Relaxed structures: Pm-3m TiTc(111) on P-6m2 WC(10-11)

4 cells of TiTc(111) on 6 of WC(10-11), with [1-21] along [10-1-2]; the film is strained by +0.2% and −0.2% in the plane and +0.1% along its normal. The learned potential PET-MAD placed the film on the substrate, for up to three pairs of terminations. DFT then relaxed up to 6 Å on each side of the interface, with the rest of the substrate held and the rest of the film rigid, and the same atoms of each slab alone.

The interface (42 C, 28 Tc, 28 Ti and 42 W atoms), relaxed in r2SCAN+rVV10:
140
Lattice="0 7.5774 0 -8.7147 0 0 0 0 38.4" pbc="T T F"
C -5.812 2.945 7.027
C -2.908 2.945 7.027
C -0.003 2.945 7.027
C -7.265 6.734 7.027
C -4.36 6.734 7.027
C -1.455 6.734 7.027
W -7.26 1.397 7.313
W -4.355 1.397 7.313
W -1.45 1.397 7.313
W -8.713 5.185 7.313
W -5.808 5.185 7.313
W -2.903 5.185 7.313
C -5.81 0.858 8.87
C -2.905 0.858 8.87
C -0.001 0.858 8.87
C -7.263 4.646 8.87
C -4.358 4.646 8.87
C -1.453 4.646 8.87
W -5.811 3.023 9.162
W -2.906 3.023 9.162
W -0.001 3.023 9.162
W -7.263 6.812 9.162
W -4.358 6.812 9.162
W -1.453 6.812 9.162
C -7.264 2.512 10.765
C -4.359 2.512 10.765
C -1.454 2.512 10.765
C -5.811 6.301 10.765
C -2.906 6.301 10.765
C -0.001 6.301 10.765
W -5.81 0.901 11.069
W -2.905 0.901 11.069
W 0 0.901 11.069
W -7.262 4.69 11.069
W -4.357 4.69 11.069
W -1.452 4.69 11.069
C -7.262 0.393 12.648
C -4.357 0.393 12.648
C -1.452 0.393 12.648
C -5.81 4.182 12.648
C -2.905 4.182 12.648
C 0 4.182 12.648
W -7.262 2.566 12.961
W -4.357 2.566 12.961
W -1.452 2.566 12.961
W -5.81 6.355 12.961
W -2.905 6.355 12.961
W 0 6.355 12.961
C -5.807 2.065 14.518
C -0.008 2.06 14.531
C -4.349 5.849 14.532
C -7.265 5.854 14.518
C -2.9 2.058 14.556
C -1.456 5.847 14.556
W -4.346 0.45 14.836
W -7.266 0.453 14.824
W -5.806 4.242 14.824
W -0.011 4.238 14.836
W -1.459 0.443 14.853
W -2.898 4.232 14.853
C -7.271 3.739 16.362
C -4.335 3.731 16.407
C -5.8 7.528 16.362
C -0.022 7.52 16.407
C -1.45 3.718 16.46
C -2.906 7.507 16.46
W -5.801 2.133 16.695
W -0.026 2.118 16.718
W -7.27 5.922 16.695
W -4.331 5.907 16.718
W -2.912 2.087 16.78
W -1.445 5.876 16.779
C -7.281 1.678 18.211
C -5.79 5.466 18.211
C -4.436 1.582 18.348
C -8.635 5.371 18.345
C -1.5 1.537 18.408
C -2.856 5.326 18.408
W -5.938 0.034 18.493
W -7.134 3.822 18.493
W -8.612 0.016 18.554
W -4.459 3.805 18.555
W -1.344 3.727 18.662
W -3.011 7.515 18.663
Tc -3.084 2.239 19.942
Tc -1.269 6.027 19.943
Tc -7.64 2.015 20.214
Tc -5.426 5.805 20.213
Ti -5.258 0.988 20.933
Ti -1.138 0.957 20.893
Ti -3.214 4.746 20.893
Ti -7.806 4.774 20.937
Tc -5.471 3.463 21.542
Tc -7.594 7.25 21.538
Tc -1.086 3.458 21.716
Tc -3.266 7.247 21.715
Ti -3.228 2.22 22.702
Ti -1.125 6.008 22.702
Ti -7.612 2.192 22.762
Ti -5.453 5.981 22.762
Tc -5.433 0.947 23.537
Tc -1.084 0.927 23.548
Tc -7.633 4.736 23.537
Tc -3.267 4.716 23.548
Ti -5.432 3.464 24.44
Ti -7.633 7.253 24.44
Ti -1.094 3.479 24.462
Ti -3.257 7.269 24.462
Tc -7.622 2.21 25.332
Tc -3.264 2.21 25.332
Tc -5.443 5.999 25.332
Tc -1.086 5.999 25.332
Ti -5.443 0.947 26.224
Ti -1.086 0.947 26.224
Ti -7.622 4.736 26.224
Ti -3.264 4.736 26.224
Tc -5.443 3.476 27.105
Tc -1.085 3.476 27.105
Tc -7.621 7.264 27.105
Tc -3.264 7.264 27.105
Ti -7.622 2.214 27.966
Ti -3.264 2.214 27.966
Ti -5.443 6.003 27.966
Ti -1.086 6.003 27.966
Tc -5.442 0.953 28.892
Tc -1.085 0.953 28.892
Tc -7.621 4.741 28.892
Tc -3.264 4.741 28.892
Ti -5.44 3.48 29.762
Ti -1.083 3.48 29.762
Ti -7.619 7.269 29.762
Ti -3.262 7.269 29.762
Tc -7.62 2.224 30.561
Tc -3.263 2.224 30.561
Tc -5.441 6.012 30.561
Tc -1.084 6.012 30.561
Ti -5.439 0.966 31.361
Ti -1.082 0.966 31.361
Ti -7.618 4.755 31.361
Ti -3.261 4.755 31.361

The strained slab of Pm-3m TiTc(111) alone (28 Tc and 28 Ti atoms), relaxed in r2SCAN+rVV10:
56
Lattice="0 7.5774 0 -8.7147 0 0 0 0 25.6" pbc="T T F"
Tc -3.261 1.963 7.309
Tc -7.599 2.37 7.276
Tc -5.252 6.12 7.316
Tc -1.269 6.127 7.314
Ti -5.558 1.012 7.99
Ti -0.953 1.025 7.987
Ti -3.259 4.576 7.966
Ti -7.627 4.808 7.977
Tc -3.254 7.238 8.403
Tc -5.433 3.492 8.675
Tc -1.087 3.491 8.687
Tc -7.617 7.29 8.687
Ti -3.259 2.197 9.713
Ti -7.612 2.283 9.705
Ti -5.44 6.013 9.707
Ti -1.082 6.017 9.711
Tc -5.44 0.96 10.549
Tc -1.075 0.964 10.549
Tc -3.26 4.741 10.537
Tc -7.619 4.771 10.543
Ti -3.26 7.287 11.444
Ti -5.432 3.504 11.464
Ti -1.084 3.503 11.466
Ti -7.616 7.3 11.464
Tc -7.617 2.248 12.336
Tc -3.259 2.248 12.336
Tc -5.438 6.037 12.336
Tc -1.08 6.037 12.336
Ti -5.438 0.985 13.229
Ti -1.08 0.985 13.229
Ti -7.617 4.774 13.229
Ti -3.259 4.774 13.229
Tc -5.437 3.514 14.11
Tc -1.08 3.514 14.11
Tc -7.616 7.302 14.11
Tc -3.259 7.302 14.11
Ti -7.616 2.252 14.971
Ti -3.259 2.252 14.971
Ti -5.438 6.04 14.971
Ti -1.08 6.04 14.971
Tc -5.437 0.99 15.897
Tc -1.08 0.99 15.897
Tc -7.616 4.779 15.897
Tc -3.258 4.779 15.897
Ti -5.435 3.518 16.767
Ti -1.077 3.518 16.767
Ti -7.614 7.307 16.767
Ti -3.256 7.307 16.767
Tc -7.614 2.261 17.566
Tc -3.257 2.261 17.566
Tc -5.436 6.05 17.566
Tc -1.079 6.05 17.566
Ti -5.434 1.004 18.366
Ti -1.077 1.004 18.366
Ti -7.613 4.793 18.366
Ti -3.255 4.793 18.366

The interface (42 C, 28 Tc, 28 Ti and 42 W atoms), relaxed in r2SCAN+rVV10:
140
Lattice="0 7.5774 0 -8.7147 0 0 0 0 38.4" pbc="T T F"
C -5.812 2.945 7.042
C -2.908 2.945 7.042
C -0.003 2.945 7.042
C -7.265 6.734 7.042
C -4.36 6.734 7.042
C -1.455 6.734 7.042
W -7.26 1.397 7.328
W -4.355 1.397 7.328
W -1.45 1.397 7.328
W -8.713 5.185 7.328
W -5.808 5.185 7.328
W -2.903 5.185 7.328
C -5.81 0.858 8.884
C -2.905 0.858 8.884
C -0.001 0.858 8.884
C -7.263 4.646 8.884
C -4.358 4.646 8.884
C -1.453 4.646 8.884
W -5.811 3.023 9.177
W -2.906 3.023 9.177
W -0.001 3.023 9.177
W -7.263 6.812 9.177
W -4.358 6.812 9.177
W -1.453 6.812 9.177
C -7.264 2.512 10.78
C -4.359 2.512 10.78
C -1.454 2.512 10.78
C -5.811 6.301 10.78
C -2.906 6.301 10.78
C -0.001 6.301 10.78
W -5.81 0.901 11.084
W -2.905 0.901 11.084
W 0 0.901 11.084
W -7.262 4.69 11.084
W -4.357 4.69 11.084
W -1.452 4.69 11.084
C -7.262 0.393 12.663
C -4.357 0.393 12.663
C -1.452 0.393 12.663
C -5.81 4.182 12.663
C -2.905 4.182 12.663
C 0 4.182 12.663
W -7.262 2.566 12.976
W -4.357 2.566 12.976
W -1.452 2.566 12.976
W -5.81 6.355 12.976
W -2.905 6.355 12.976
W 0 6.355 12.976
C -5.813 2.064 14.539
C -2.901 2.061 14.55
C -7.266 5.85 14.55
C -4.354 5.852 14.539
C -0.001 2.06 14.569
C -1.451 5.849 14.569
W -4.355 0.451 14.84
W -5.812 4.239 14.84
W -7.266 0.448 14.853
W -1.448 0.446 14.861
W -2.901 4.237 14.853
W -0.004 4.235 14.861
C -7.285 3.734 16.412
C -4.35 3.736 16.384
C -5.817 7.525 16.384
C -2.881 7.522 16.412
C -1.448 3.722 16.464
C -0.004 7.511 16.463
W -5.816 2.129 16.724
W -2.895 2.115 16.743
W -7.271 5.904 16.743
W -4.351 5.918 16.724
W -8.711 2.098 16.778
W -1.455 5.886 16.778
C -7.251 1.623 18.34
C -4.357 1.689 18.265
C -2.915 5.412 18.341
C -5.809 5.478 18.265
C -1.403 1.502 18.506
C -0.048 5.291 18.506
W -5.78 0.072 18.551
W -1.52 3.692 18.625
W -7.22 3.784 18.555
W -4.386 3.86 18.552
W -8.646 7.481 18.624
W -2.946 7.572 18.555
Ti -8.481 2.054 20.123
Ti -1.682 5.844 20.122
Ti -4.119 1.825 20.364
Ti -6.044 5.614 20.364
Tc -1.814 0.754 20.87
Tc -8.349 4.543 20.87
Tc -6.259 0.641 20.998
Tc -3.903 4.429 20.996
Ti -6.224 3.238 21.905
Ti -1.81 3.288 21.935
Ti -3.938 7.027 21.907
Ti -8.351 7.077 21.935
Tc -8.373 2.022 22.745
Tc -1.789 5.811 22.744
Tc -3.992 1.977 22.811
Tc -6.17 5.765 22.811
Ti -6.173 0.724 23.708
Ti -1.798 0.743 23.693
Ti -8.363 4.531 23.693
Ti -3.989 4.513 23.708
Tc -6.177 3.244 24.552
Tc -1.812 3.264 24.561
Tc -3.984 7.033 24.552
Tc -8.35 7.052 24.561
Ti -8.349 1.987 25.449
Ti -3.991 1.987 25.449
Ti -6.17 5.776 25.449
Ti -1.813 5.776 25.449
Tc -6.17 0.724 26.342
Tc -1.813 0.724 26.342
Tc -8.349 4.513 26.342
Tc -3.991 4.513 26.342
Ti -6.17 3.252 27.236
Ti -1.813 3.252 27.236
Ti -8.349 7.041 27.236
Ti -3.992 7.041 27.236
Tc -8.348 1.991 28.125
Tc -3.99 1.991 28.125
Tc -6.169 5.78 28.125
Tc -1.812 5.78 28.125
Ti -6.169 0.73 28.959
Ti -1.812 0.73 28.959
Ti -8.348 4.519 28.959
Ti -3.991 4.519 28.959
Tc -6.17 3.259 30.035
Tc -1.813 3.259 30.035
Tc -8.349 7.047 30.035
Tc -3.992 7.047 30.035
Ti -8.348 2 30.707
Ti -3.991 2 30.707
Ti -6.17 5.789 30.707
Ti -1.812 5.789 30.707
Tc -6.174 0.738 31.376
Tc -1.817 0.738 31.376
Tc -8.353 4.527 31.376
Tc -3.996 4.527 31.376

The strained slab of Pm-3m TiTc(111) alone (28 Tc and 28 Ti atoms), relaxed in r2SCAN+rVV10:
56
Lattice="0 7.5774 0 -8.7147 0 0 0 0 25.6" pbc="T T F"
Ti -8.341 2.088 7.287
Ti -3.984 2.088 7.287
Ti -6.166 5.875 7.287
Ti -1.809 5.877 7.287
Tc -6.164 0.837 8.008
Tc -1.807 0.838 8.008
Tc -8.343 4.626 8.008
Tc -3.986 4.626 8.008
Ti -6.164 3.362 8.877
Ti -1.806 3.362 8.877
Ti -8.344 7.151 8.877
Ti -3.987 7.151 8.878
Tc -8.343 2.09 9.724
Tc -3.986 2.09 9.724
Tc -6.165 5.878 9.724
Tc -1.807 5.879 9.723
Ti -6.165 0.832 10.635
Ti -1.807 0.832 10.634
Ti -8.343 4.62 10.635
Ti -3.986 4.62 10.635
Tc -6.164 3.359 11.512
Tc -1.807 3.359 11.512
Tc -8.343 7.147 11.512
Tc -3.986 7.147 11.512
Ti -8.343 2.08 12.405
Ti -3.986 2.08 12.405
Ti -6.165 5.868 12.405
Ti -1.807 5.868 12.405
Tc -6.165 0.817 13.298
Tc -1.807 0.817 13.298
Tc -8.343 4.605 13.298
Tc -3.986 4.605 13.298
Ti -6.165 3.345 14.192
Ti -1.807 3.345 14.192
Ti -8.343 7.133 14.192
Ti -3.986 7.133 14.192
Tc -8.342 2.084 15.081
Tc -3.985 2.084 15.081
Tc -6.164 5.872 15.081
Tc -1.806 5.872 15.081
Ti -6.164 0.823 15.915
Ti -1.806 0.823 15.915
Ti -8.342 4.611 15.915
Ti -3.985 4.611 15.915
Tc -6.165 3.351 16.991
Tc -1.807 3.351 16.991
Tc -8.343 7.14 16.991
Tc -3.986 7.14 16.991
Ti -8.343 2.092 17.663
Ti -3.985 2.092 17.663
Ti -6.164 5.881 17.663
Ti -1.807 5.881 17.663
Tc -6.169 0.831 18.332
Tc -1.811 0.831 18.332
Tc -8.347 4.62 18.332
Tc -3.99 4.62 18.332
